Relaxed structures: P6/mmm AlB2(10-12) on R-3m KLaO2(0001)

5 cells of AlB2(10-12) on 8 of KLaO2(0001), with [10-1-1] along [1-100]; the film is strained by +4.8% and −0.9% in the plane and −1.9% along its normal. The learned potential PET-MAD placed the film on the substrate, for up to three pairs of terminations. DFT then relaxed up to 6 Å on each side of the interface, with the rest of the substrate held and the rest of the film rigid, and the same atoms of each slab alone.

The interface (40 Al, 80 B, 24 K, 24 La and 48 O atoms), relaxed in r2SCAN+rVV10:
216
Lattice="-5.5549 -3.2071 0 7.4066 -12.8286 0 0 0 44.8" pbc="T T F"
K 3.538 -12.926 7.205
K 1.686 -9.719 7.205
K -0.166 -6.512 7.205
K -2.017 -3.305 7.205
O 3.591 -10.754 8.768
O 1.739 -7.547 8.768
O -0.113 -4.34 8.768
O -1.964 -1.133 8.768
O 1.909 -13.863 8.963
O 0.058 -10.656 8.963
O -1.794 -7.449 8.963
O -3.646 -4.242 8.963
La 5.559 -11.754 9.906
La 3.707 -8.546 9.906
La 1.856 -5.339 9.906
La 0.004 -2.132 9.906
La 3.687 -14.972 10.147
La 1.835 -11.765 10.147
La -0.016 -8.558 10.147
La -1.868 -5.351 10.147
O 5.494 -9.658 11.203
O 3.642 -6.451 11.203
O 1.79 -3.244 11.203
O -0.061 -0.036 11.203
O 3.746 -12.802 11.282
O 1.894 -9.595 11.282
O 0.042 -6.388 11.282
O -1.809 -3.181 11.282
K 1.852 -13.898 13.108
K 0 -10.69 13.108
K 3.703 -10.691 13.108
K -1.852 -7.483 13.108
K 1.852 -7.483 13.108
K -3.703 -4.276 13.108
K 0 -4.276 13.108
K -1.852 -1.069 13.108
O 1.852 -11.759 14.992
O 5.555 -11.759 14.992
O 0 -8.552 14.992
O 3.703 -8.552 14.992
O -1.852 -5.345 14.992
O 1.852 -5.345 14.992
O -3.703 -2.138 14.992
O 0 -2.138 14.992
La 3.703 -12.829 16.191
La 1.852 -9.621 16.191
La 5.555 -9.621 16.191
La 0 -6.414 16.191
La 3.703 -6.414 16.191
La -1.852 -3.207 16.191
La 1.852 -3.207 16.191
La 0 0 16.191
O 1.852 -13.898 17.39
O 0 -10.69 17.39
O 3.703 -10.691 17.39
O -1.852 -7.483 17.39
O 1.852 -7.483 17.39
O -3.703 -4.276 17.39
O 0 -4.276 17.39
O -1.852 -1.069 17.39
K 1.852 -11.759 19.274
K 5.555 -11.759 19.274
K 0 -8.552 19.274
K 3.703 -8.552 19.274
K -1.852 -5.345 19.274
K 1.852 -5.345 19.274
K -3.703 -2.138 19.274
K 0 -2.138 19.274
O 3.652 -12.858 21.078
O 1.8 -9.651 21.081
O -0.052 -6.445 21.084
O -1.903 -3.237 21.082
O 0.063 -12.794 21.181
O -1.79 -9.587 21.183
O -3.643 -6.379 21.183
O -5.494 -3.171 21.181
La 5.558 -13.892 22.221
La 3.71 -10.69 22.22
La 1.857 -7.484 22.23
La 0.002 -4.272 22.232
La 1.84 -13.905 22.503
La -0.011 -10.699 22.501
La -1.865 -7.491 22.493
La -3.717 -4.283 22.499
O 5.469 -11.808 23.393
O 3.623 -8.605 23.39
O 1.77 -5.393 23.388
O -0.086 -2.182 23.39
O 3.824 -14.891 23.553
O 1.978 -11.692 23.554
O 0.124 -8.487 23.555
O -1.733 -5.272 23.555
K 2.029 -9.589 25.246
K 0.139 -6.344 25.216
K -1.74 -3.075 25.238
K 3.847 -12.737 25.263
B 1.72 -13.905 27.432
B 0.236 -11.333 27.435
B -1.241 -8.767 27.44
B -2.719 -6.206 27.44
B -4.203 -3.645 27.436
B 3.144 -14.796 27.686
B 1.66 -12.225 27.683
B 0.171 -9.661 27.71
B -1.312 -7.101 27.73
B -2.788 -4.537 27.716
Al 6.716 -12.734 27.988
Al 5.232 -10.162 27.988
Al 3.748 -7.594 27.999
Al 2.27 -5.032 28.003
Al 0.792 -2.472 28.001
B 4.556 -13.979 28.473
B 3.073 -11.409 28.47
B 1.585 -8.846 28.492
B 0.101 -6.285 28.508
B -1.375 -3.722 28.497
B 4.439 -12.333 28.955
B 2.955 -9.767 28.961
B 1.472 -7.203 28.973
B -0.008 -4.64 28.974
B -1.487 -2.074 28.963
Al 2.482 -13.463 29.381
Al 1.001 -10.902 29.388
Al -0.486 -8.338 29.4
Al -1.97 -5.769 29.402
Al -3.448 -3.199 29.39
B 5.713 -11.598 29.911
B 4.231 -9.033 29.914
B 2.749 -6.467 29.919
B 1.268 -3.901 29.92
B -0.214 -1.336 29.915
B 7.106 -12.504 30.343
B 5.625 -9.938 30.343
B 4.143 -7.373 30.348
B 1.179 -2.241 30.349
B 2.66 -4.808 30.352
Al 5.05 -13.688 30.713
Al 3.571 -11.127 30.712
Al 2.09 -8.563 30.72
Al 0.607 -5.994 30.724
Al -0.876 -3.425 30.721
B 2.872 -14.948 31.186
B 1.392 -12.383 31.185
B -0.092 -9.819 31.191
B -1.575 -7.254 31.195
B -3.055 -4.686 31.192
B 2.785 -13.288 31.648
B 1.303 -10.723 31.651
B -0.18 -8.159 31.656
B -1.662 -5.593 31.656
B -3.142 -3.026 31.651
Al 6.205 -11.312 32.078
Al 4.724 -8.747 32.078
Al 3.243 -6.181 32.078
Al 1.761 -3.615 32.078
Al 0.28 -1.05 32.078
B 4.085 -12.54 32.528
B 2.604 -9.974 32.528
B 1.123 -7.408 32.528
B -0.358 -4.843 32.528
B -1.84 -2.277 32.528
B 5.473 -13.449 32.992
B 3.991 -10.884 32.992
B 2.51 -8.318 32.992
B 1.029 -5.752 32.992
B -0.453 -3.187 32.992
Al 3.303 -14.697 33.43
Al 1.822 -12.131 33.43
Al 0.34 -9.565 33.43
Al -1.141 -7 33.43
Al -2.622 -4.434 33.43
B 6.796 -12.685 33.844
B 5.314 -10.12 33.844
B 3.833 -7.554 33.844
B 2.352 -4.988 33.844
B 0.871 -2.422 33.844
B 1.155 -14.232 34.282
B -0.326 -11.666 34.282
B -1.807 -9.1 34.282
B -3.289 -6.534 34.282
B -4.77 -3.969 34.282
Al 4.467 -12.316 34.728
Al 2.986 -9.751 34.728
Al 1.505 -7.185 34.728
Al 0.023 -4.619 34.728
Al -1.458 -2.053 34.728
B 2.397 -13.514 35.268
B 0.916 -10.949 35.268
B -0.565 -8.383 35.268
B -2.047 -5.817 35.268
B -3.528 -3.251 35.268
B 3.76 -14.437 35.731
B 2.279 -11.871 35.731
B 0.797 -9.306 35.731
B -0.684 -6.74 35.731
B -2.165 -4.174 35.731
Al 7.098 -12.5 36.124
Al 5.617 -9.934 36.124
Al 4.136 -7.368 36.124
Al 2.654 -4.803 36.124
Al 1.173 -2.237 36.124
B 5.138 -13.641 36.531
B 3.657 -11.076 36.531
B 2.176 -8.51 36.531
B 0.695 -5.944 36.531
B -0.787 -3.378 36.531
B 5.083 -11.962 36.79
B 3.601 -9.396 36.79
B 2.12 -6.83 36.79
B 0.639 -4.265 36.79
B -0.843 -1.699 36.79
Al 3.201 -13.044 37.592
Al 1.719 -10.478 37.592
Al 0.238 -7.912 37.592
Al -1.243 -5.347 37.592
Al -2.724 -2.781 37.592

The strained slab of P6/mmm AlB2(10-12) alone (40 Al and 80 B atoms), relaxed in r2SCAN+rVV10:
120
Lattice="-5.5549 -3.2071 0 7.4066 -12.8286 0 0 0 24" pbc="T T F"
B 1.695 -13.917 6.945
B 0.213 -11.351 6.945
B -1.268 -8.786 6.945
B -2.749 -6.22 6.945
B -4.231 -3.654 6.945
B 3.117 -14.806 7.204
B 1.636 -12.24 7.204
B 0.155 -9.675 7.204
B -1.327 -7.109 7.204
B -2.808 -4.543 7.204
Al 6.678 -12.75 7.475
Al 5.197 -10.184 7.475
Al 3.716 -7.619 7.475
Al 2.235 -5.053 7.475
Al 0.753 -2.487 7.475
B 4.532 -13.989 7.992
B 3.051 -11.424 7.992
B 1.569 -8.858 7.993
B 0.088 -6.292 7.992
B -1.393 -3.726 7.993
B 4.421 -12.343 8.466
B 2.939 -9.778 8.465
B 1.458 -7.211 8.466
B -0.023 -4.646 8.465
B -1.505 -2.08 8.465
Al 2.469 -13.47 8.885
Al 0.988 -10.904 8.885
Al -0.493 -8.338 8.885
Al -1.975 -5.773 8.885
Al -3.456 -3.207 8.885
B 5.695 -11.607 9.418
B 4.213 -9.042 9.418
B 2.732 -6.476 9.418
B 1.251 -3.91 9.418
B -0.231 -1.345 9.418
B 7.089 -12.513 9.842
B 5.608 -9.947 9.842
B 4.126 -7.382 9.842
B 2.645 -4.816 9.842
B 1.164 -2.25 9.842
Al 5.04 -13.697 10.217
Al 3.558 -11.131 10.217
Al 2.077 -8.565 10.217
Al 0.596 -5.999 10.217
Al -0.886 -3.434 10.217
B 2.853 -14.958 10.688
B 1.372 -12.393 10.688
B -0.11 -9.827 10.688
B -1.591 -7.262 10.688
B -3.072 -4.696 10.688
B 1.284 -10.733 11.15
B -1.678 -5.601 11.15
B -3.159 -3.036 11.15
B 2.766 -13.299 11.15
B -0.197 -8.167 11.15
Al 6.188 -11.322 11.575
Al 4.706 -8.756 11.575
Al 3.225 -6.19 11.575
Al 1.744 -3.624 11.575
Al 0.263 -1.059 11.575
B 4.068 -12.549 12.025
B 2.587 -9.983 12.025
B 1.105 -7.417 12.025
B -0.376 -4.852 12.025
B -1.857 -2.286 12.025
B 5.455 -13.458 12.489
B 3.974 -10.893 12.489
B 2.492 -8.327 12.489
B 1.011 -5.761 12.489
B -0.47 -3.196 12.489
Al 3.285 -14.706 12.927
Al 1.804 -12.14 12.927
Al 0.323 -9.574 12.927
Al -1.159 -7.009 12.927
Al -2.64 -4.443 12.927
B 6.778 -12.694 13.341
B 5.297 -10.129 13.341
B 3.816 -7.563 13.341
B 2.334 -4.997 13.341
B 0.853 -2.432 13.341
B 1.138 -14.241 13.779
B -0.344 -11.675 13.779
B -1.825 -9.109 13.779
B -3.306 -6.544 13.779
B -4.787 -3.978 13.779
Al 4.45 -12.325 14.225
Al 2.968 -9.76 14.225
Al 1.487 -7.194 14.225
Al 0.006 -4.628 14.225
Al -1.475 -2.063 14.225
B 2.38 -13.523 14.764
B 0.898 -10.958 14.764
B -0.583 -8.392 14.764
B -2.064 -5.826 14.764
B -3.546 -3.261 14.764
B 3.742 -14.446 15.228
B 2.261 -11.88 15.228
B 0.78 -9.315 15.228
B -0.702 -6.749 15.228
B -2.183 -4.183 15.228
Al 7.081 -12.509 15.621
Al 5.599 -9.943 15.621
Al 4.118 -7.377 15.621
Al 2.637 -4.812 15.621
Al 1.155 -2.246 15.621
B 5.121 -13.65 16.028
B 3.639 -11.085 16.028
B 2.158 -8.519 16.028
B 0.677 -5.953 16.028
B -0.804 -3.387 16.028
B 5.065 -11.971 16.287
B 3.584 -9.405 16.287
B 2.102 -6.84 16.287
B 0.621 -4.274 16.287
B -0.86 -1.708 16.287
Al 3.183 -13.053 17.089
Al 1.702 -10.487 17.089
Al 0.221 -7.922 17.089
Al -1.261 -5.356 17.089
Al -2.742 -2.79 17.089

The interface (40 Al, 80 B, 24 K, 24 La and 48 O atoms), relaxed in r2SCAN+rVV10:
216
Lattice="-5.5549 -3.2071 0 7.4066 -12.8286 0 0 0 44.8" pbc="T T F"
K 3.538 -12.926 7.265
K 1.686 -9.719 7.265
K -0.166 -6.512 7.265
K -2.017 -3.305 7.265
O 3.591 -10.754 8.828
O 1.739 -7.547 8.828
O -0.113 -4.34 8.828
O -1.964 -1.133 8.828
O 1.909 -13.863 9.023
O 0.058 -10.656 9.023
O -1.794 -7.449 9.023
O -3.646 -4.242 9.023
La 5.559 -11.754 9.967
La 3.707 -8.546 9.967
La 1.856 -5.339 9.967
La 0.004 -2.132 9.967
La 3.687 -14.972 10.207
La 1.835 -11.765 10.207
La -0.016 -8.558 10.207
La -1.868 -5.351 10.207
O 3.746 -12.802 11.342
O 5.494 -9.658 11.263
O 1.894 -9.595 11.342
O 3.642 -6.451 11.263
O 0.042 -6.388 11.342
O -1.809 -3.181 11.342
O 1.79 -3.244 11.263
O -0.061 -0.036 11.263
K 1.852 -13.898 13.169
K 0 -10.69 13.169
K 3.703 -10.691 13.169
K -1.852 -7.483 13.169
K 1.852 -7.483 13.169
K -3.703 -4.276 13.169
K 0 -4.276 13.169
K -1.852 -1.069 13.169
O 1.852 -11.759 15.053
O 5.555 -11.759 15.053
O 0 -8.552 15.053
O 3.703 -8.552 15.053
O -1.852 -5.345 15.053
O 1.852 -5.345 15.053
O -3.703 -2.138 15.053
O 0 -2.138 15.053
La 3.703 -12.829 16.251
La 1.852 -9.621 16.251
La 5.555 -9.621 16.251
La 0 -6.414 16.251
La 3.703 -6.414 16.251
La -1.852 -3.207 16.251
La 1.852 -3.207 16.251
La 0 0 16.251
O 1.852 -13.898 17.45
O 0 -10.69 17.45
O 3.703 -10.691 17.45
O -1.852 -7.483 17.45
O 1.852 -7.483 17.45
O -3.703 -4.276 17.45
O 0 -4.276 17.45
O -1.852 -1.069 17.45
K 1.852 -11.759 19.334
K 5.555 -11.759 19.334
K 0 -8.552 19.334
K 3.703 -8.552 19.334
K -1.852 -5.345 19.334
K 1.852 -5.345 19.334
K -3.703 -2.138 19.334
K 0 -2.138 19.334
O 3.648 -12.861 21.159
O 0.049 -12.802 21.247
O 1.796 -9.654 21.155
O -1.804 -9.593 21.247
O -3.656 -6.387 21.249
O -0.056 -6.446 21.159
O -5.508 -3.18 21.249
O -1.908 -3.24 21.162
La 5.548 -13.9 22.302
La 3.698 -10.692 22.292
La 1.848 -7.488 22.292
La -0.005 -4.282 22.302
La 1.825 -13.913 22.549
La -1.878 -7.499 22.549
La -3.731 -4.292 22.545
La -0.025 -10.705 22.551
O 5.462 -11.809 23.486
O 3.612 -8.605 23.483
O 1.762 -5.402 23.486
O -0.09 -2.19 23.488
O 3.8 -14.905 23.634
O 1.95 -11.696 23.633
O 0.105 -8.499 23.633
O -1.75 -5.293 23.634
K -1.762 -3.157 25.241
K 3.789 -12.736 25.258
K 1.973 -9.55 25.271
K 0.124 -6.387 25.259
Al 1.407 -14.994 27.429
Al -0.074 -12.429 27.416
Al -1.554 -9.863 27.416
Al -3.036 -7.299 27.429
Al -4.519 -4.733 27.434
B 3.47 -10.386 28.137
B 1.986 -7.817 28.137
B 4.954 -12.951 28.158
B 0.507 -5.248 28.158
B -0.971 -2.684 28.17
B 4.857 -11.295 28.441
B 3.372 -8.729 28.436
B 1.892 -6.161 28.441
B 0.415 -3.594 28.447
B -1.065 -1.029 28.448
Al -1.626 -4.775 28.638
Al -3.11 -2.207 28.637
Al 2.817 -12.468 28.666
Al 1.338 -9.903 28.677
Al -0.143 -7.34 28.667
B 0.66 -13.715 29.296
B -0.824 -11.152 29.294
B -2.303 -8.586 29.296
B -3.78 -6.017 29.3
B -5.261 -3.451 29.3
B 2.038 -14.63 29.721
B 0.554 -12.066 29.717
B -0.927 -9.501 29.717
B -2.405 -6.935 29.721
B -3.884 -4.367 29.723
Al 5.489 -12.638 30.233
Al 4.006 -10.073 30.224
Al 2.526 -7.508 30.224
Al 1.045 -4.942 30.233
Al -0.436 -2.376 30.238
B 3.326 -13.887 30.624
B 1.842 -11.323 30.624
B 0.361 -8.758 30.624
B -1.118 -6.19 30.624
B -2.597 -3.623 30.623
B 3.216 -12.239 31.078
B 1.735 -9.674 31.078
B 0.254 -7.109 31.078
B -1.226 -4.542 31.078
B -2.708 -1.976 31.078
Al 1.154 -13.431 31.527
Al -0.33 -10.867 31.526
Al -1.809 -8.3 31.527
Al -3.286 -5.731 31.526
Al -4.766 -3.166 31.526
B 4.532 -11.479 31.949
B 3.051 -8.915 31.948
B 1.57 -6.35 31.949
B 0.088 -3.784 31.95
B -1.394 -1.217 31.95
B 5.92 -12.39 32.411
B 4.438 -9.824 32.411
B 2.957 -7.259 32.411
B 1.476 -4.693 32.411
B -0.005 -2.127 32.411
Al 3.804 -13.609 32.862
Al 2.323 -11.043 32.862
Al 0.841 -8.478 32.862
Al -0.64 -5.912 32.862
Al -2.121 -3.346 32.862
B 1.662 -14.849 33.297
B 0.181 -12.283 33.297
B -1.301 -9.718 33.297
B -2.782 -7.152 33.297
B -4.263 -4.586 33.297
B 1.576 -13.188 33.773
B 0.095 -10.623 33.773
B -1.387 -8.057 33.773
B -2.868 -5.491 33.773
B -4.349 -2.925 33.773
Al 4.954 -11.233 34.218
Al 3.473 -8.667 34.218
Al 1.991 -6.102 34.218
Al 0.51 -3.536 34.218
Al -0.971 -0.97 34.218
B 2.907 -12.418 34.592
B 1.426 -9.852 34.592
B -0.055 -7.287 34.592
B -1.537 -4.721 34.592
B -3.018 -2.155 34.592
B 4.294 -13.327 35.043
B 2.813 -10.761 35.043
B 1.332 -8.195 35.043
B -0.15 -5.63 35.043
B -1.631 -3.064 35.043
Al 1.951 -14.679 35.539
Al 0.469 -12.113 35.539
Al -1.012 -9.547 35.539
Al -2.493 -6.982 35.539
Al -3.975 -4.416 35.539
B 5.528 -12.614 36.044
B 4.047 -10.049 36.044
B 2.565 -7.483 36.044
B 1.084 -4.917 36.044
B -0.397 -2.351 36.044
B 5.405 -10.974 36.512
B 3.923 -8.408 36.512
B 2.442 -5.843 36.512
B 0.961 -3.277 36.512
B -0.52 -0.711 36.512
Al 3.212 -12.232 36.856
Al 1.73 -9.666 36.856
Al 0.249 -7.101 36.856
Al -1.232 -4.535 36.856
Al -2.713 -1.969 36.856
B 1.239 -13.381 37.311
B -0.242 -10.816 37.311
B -1.724 -8.25 37.311
B -3.205 -5.684 37.311
B -4.686 -3.118 37.311
B 2.655 -14.273 37.536
B 1.173 -11.708 37.536
B -0.308 -9.142 37.536
B -1.789 -6.576 37.536
B -3.271 -4.01 37.536

The strained slab of P6/mmm AlB2(10-12) alone (40 Al and 80 B atoms), relaxed in r2SCAN+rVV10:
120
Lattice="-5.5549 -3.2071 0 7.4066 -12.8286 0 0 0 24" pbc="T T F"
Al 1.404 -14.997 7.029
Al -0.078 -12.432 7.03
Al -1.559 -9.866 7.03
Al -3.04 -7.3 7.03
Al -4.522 -4.734 7.03
B 4.939 -12.956 7.695
B 3.458 -10.39 7.695
B 1.977 -7.824 7.695
B 0.496 -5.259 7.695
B -0.986 -2.693 7.695
B 4.838 -11.304 8.002
B 3.356 -8.739 8.002
B 1.875 -6.173 8.002
B 0.394 -3.607 8.002
B -1.088 -1.041 8.002
Al 2.801 -12.48 8.098
Al 1.319 -9.915 8.098
Al -0.162 -7.349 8.098
Al -1.643 -4.783 8.098
Al -3.124 -2.218 8.098
B 0.637 -13.73 8.868
B -0.844 -11.164 8.868
B -2.326 -8.598 8.868
B -3.808 -6.032 8.868
B -5.289 -3.467 8.868
B 2.024 -14.639 9.273
B 0.543 -12.074 9.273
B -0.939 -9.508 9.273
B -2.421 -6.942 9.273
B -3.902 -4.376 9.273
Al 5.455 -12.658 9.789
Al 3.974 -10.093 9.789
Al 2.492 -7.527 9.789
Al 1.011 -4.961 9.789
Al -0.47 -2.395 9.789
B 3.313 -13.895 10.165
B 1.831 -11.329 10.165
B 0.35 -8.763 10.165
B -1.131 -6.198 10.165
B -2.612 -3.632 10.165
B 3.2 -12.249 10.631
B 1.719 -9.683 10.631
B 0.238 -7.118 10.631
B -1.244 -4.552 10.631
B -2.725 -1.987 10.631
Al 1.151 -13.433 11.074
Al -0.331 -10.867 11.074
Al -1.812 -8.302 11.074
Al -3.293 -5.736 11.074
Al -4.774 -3.17 11.074
B 4.514 -11.491 11.506
B 3.033 -8.925 11.506
B 1.552 -6.359 11.506
B 0.071 -3.793 11.506
B -1.411 -1.228 11.506
B 5.906 -12.398 11.961
B 4.425 -9.832 11.961
B 2.943 -7.267 11.961
B 1.462 -4.701 11.961
B -0.019 -2.135 11.961
Al 3.79 -13.617 12.412
Al 2.309 -11.052 12.412
Al 0.827 -8.486 12.412
Al -0.654 -5.92 12.412
Al -2.135 -3.354 12.412
B 1.648 -14.857 12.848
B 0.167 -12.292 12.848
B -1.315 -9.726 12.848
B -2.796 -7.16 12.848
B -4.277 -4.594 12.848
B 1.562 -13.196 13.324
B 0.081 -10.631 13.324
B -1.401 -8.065 13.324
B -2.882 -5.499 13.324
B -4.363 -2.934 13.324
Al 4.94 -11.241 13.768
Al 3.459 -8.675 13.768
Al 1.977 -6.11 13.768
Al 0.496 -3.544 13.768
Al -0.985 -0.978 13.768
B 2.894 -12.426 14.143
B 1.412 -9.86 14.143
B -0.069 -7.295 14.143
B -1.55 -4.729 14.143
B -3.032 -2.163 14.143
B 4.28 -13.335 14.594
B 2.799 -10.769 14.594
B 1.318 -8.204 14.594
B -0.164 -5.638 14.594
B -1.645 -3.072 14.594
Al 1.937 -14.687 15.09
Al 0.455 -12.121 15.09
Al -1.026 -9.556 15.09
Al -2.507 -6.99 15.09
Al -3.989 -4.424 15.09
B 5.514 -12.623 15.595
B 4.033 -10.057 15.595
B 2.552 -7.491 15.595
B 1.07 -4.925 15.595
B -0.411 -2.36 15.595
B 5.391 -10.982 16.062
B 3.91 -8.417 16.062
B 2.428 -5.851 16.062
B 0.947 -3.285 16.062
B -0.534 -0.719 16.062
Al 3.198 -12.24 16.407
Al 1.717 -9.674 16.407
Al 0.235 -7.109 16.407
Al -1.246 -4.543 16.407
Al -2.727 -1.977 16.407
B 1.225 -13.389 16.862
B -0.256 -10.824 16.862
B -1.738 -8.258 16.862
B -3.219 -5.692 16.862
B -4.7 -3.127 16.862
B 2.641 -14.281 17.087
B 1.16 -11.716 17.087
B -0.322 -9.15 17.087
B -1.803 -6.584 17.087
B -3.284 -4.019 17.087
